Relaxed crystal structures

Er4Os7Ge6 (Im-3m), relaxed in r2SCAN:
{"group": "Im-3m", "cell": {"a": 8.286}, "sites": [["Er", "8c", 0.25, 0.25, 0.25], ["Os", "2a", 0, 0, 0], ["Os", "12d", 0.25, 0, 0.5], ["Ge", "12e", 0.3114, 0, 0]]}

Zr4Os7Ge6 (Im-3m), relaxed in r2SCAN:
{"group": "Im-3m", "cell": {"a": 8.165}, "sites": [["Zr", "8c", 0.25, 0.25, 0.25], ["Os", "2a", 0, 0, 0], ["Os", "12d", 0.25, 0, 0.5], ["Ge", "12e", 0.3076, 0, 0]]}

U4Ru7Ge6 (Im-3m), relaxed in r2SCAN:
{"group": "Im-3m", "cell": {"a": 8.338}, "sites": [["U", "8c", 0.25, 0.25, 0.25], ["Ru", "2a", 0, 0, 0], ["Ru", "12d", 0.25, 0, 0.5], ["Ge", "12e", 0.313, 0, 0]]}

Hf4Os7Ge6 (Im-3m), relaxed in r2SCAN:
{"group": "Im-3m", "cell": {"a": 8.136}, "sites": [["Hf", "8c", 0.25, 0.25, 0.25], ["Os", "2a", 0, 0, 0], ["Os", "12d", 0.25, 0, 0.5], ["Ge", "12e", 0.3068, 0, 0]]}

Zr4Tc7Ge6 (Im-3m), relaxed in r2SCAN:
{"group": "Im-3m", "cell": {"a": 8.207}, "sites": [["Zr", "8c", 0.25, 0.25, 0.25], ["Tc", "2a", 0, 0, 0], ["Tc", "12d", 0.25, 0, 0.5], ["Ge", "12e", 0.3065, 0, 0]]}

Yb4Os7Ge6 (Im-3m), relaxed in r2SCAN:
{"group": "Im-3m", "cell": {"a": 8.272}, "sites": [["Yb", "8c", 0.25, 0.25, 0.25], ["Os", "2a", 0, 0, 0], ["Os", "12d", 0.25, 0, 0.5], ["Ge", "12e", 0.3098, 0, 0]]}

Mg4Ru7Ge6 (Im-3m), relaxed in r2SCAN:
{"group": "Im-3m", "cell": {"a": 8.09}, "sites": [["Mg", "8c", 0.25, 0.25, 0.25], ["Ru", "2a", 0, 0, 0], ["Ru", "12d", 0.25, 0, 0.5], ["Ge", "12e", 0.3076, 0, 0]]}

U4Tc7Ge6 (Im-3m), relaxed in r2SCAN:
{"group": "Im-3m", "cell": {"a": 8.32}, "sites": [["U", "8c", 0.25, 0.25, 0.25], ["Tc", "2a", 0, 0, 0], ["Tc", "12d", 0.25, 0, 0.5], ["Ge", "12e", 0.3097, 0, 0]]}

Ce4Tc7Ge6 (Im-3m), relaxed in r2SCAN:
{"group": "Im-3m", "cell": {"a": 8.455}, "sites": [["Ce", "8c", 0.25, 0.25, 0.25], ["Tc", "2a", 0, 0, 0], ["Tc", "12d", 0.25, 0, 0.5], ["Ge", "12e", 0.3144, 0, 0]]}

Np4Tc7Ge6 (Im-3m), relaxed in r2SCAN:
{"group": "Im-3m", "cell": {"a": 8.35}, "sites": [["Np", "8c", 0.25, 0.25, 0.25], ["Tc", "2a", 0, 0, 0], ["Tc", "12d", 0.25, 0, 0.5], ["Ge", "12e", 0.3083, 0, 0]]}

Ce4Tc7Ge6 (Im-3m), relaxed in PBEsol:
{"group": "Im-3m", "cell": {"a": 8.372}, "sites": [["Ce", "8c", 0.25, 0.25, 0.25], ["Tc", "2a", 0, 0, 0], ["Tc", "12d", 0.25, 0, 0.5], ["Ge", "12e", 0.3122, 0, 0]]}

Pu4Tc7Ge6 (Im-3m), relaxed in PBEsol:
{"group": "Im-3m", "cell": {"a": 8.249}, "sites": [["Pu", "8c", 0.25, 0.25, 0.25], ["Tc", "2a", 0, 0, 0], ["Tc", "12d", 0.25, 0, 0.5], ["Ge", "12e", 0.3065, 0, 0]]}

Pa4Tc7Ge6 (Im-3m), relaxed in PBEsol:
{"group": "Im-3m", "cell": {"a": 8.321}, "sites": [["Pa", "8c", 0.25, 0.25, 0.25], ["Tc", "2a", 0, 0, 0], ["Tc", "12d", 0.25, 0, 0.5], ["Ge", "12e", 0.311, 0, 0]]}

Pa4Re7Ge6 (Im-3m), relaxed in r2SCAN:
{"group": "Im-3m", "cell": {"a": 8.416}, "sites": [["Pa", "8c", 0.25, 0.25, 0.25], ["Re", "2a", 0, 0, 0], ["Re", "12d", 0.25, 0, 0.5], ["Ge", "12e", 0.311, 0, 0]]}
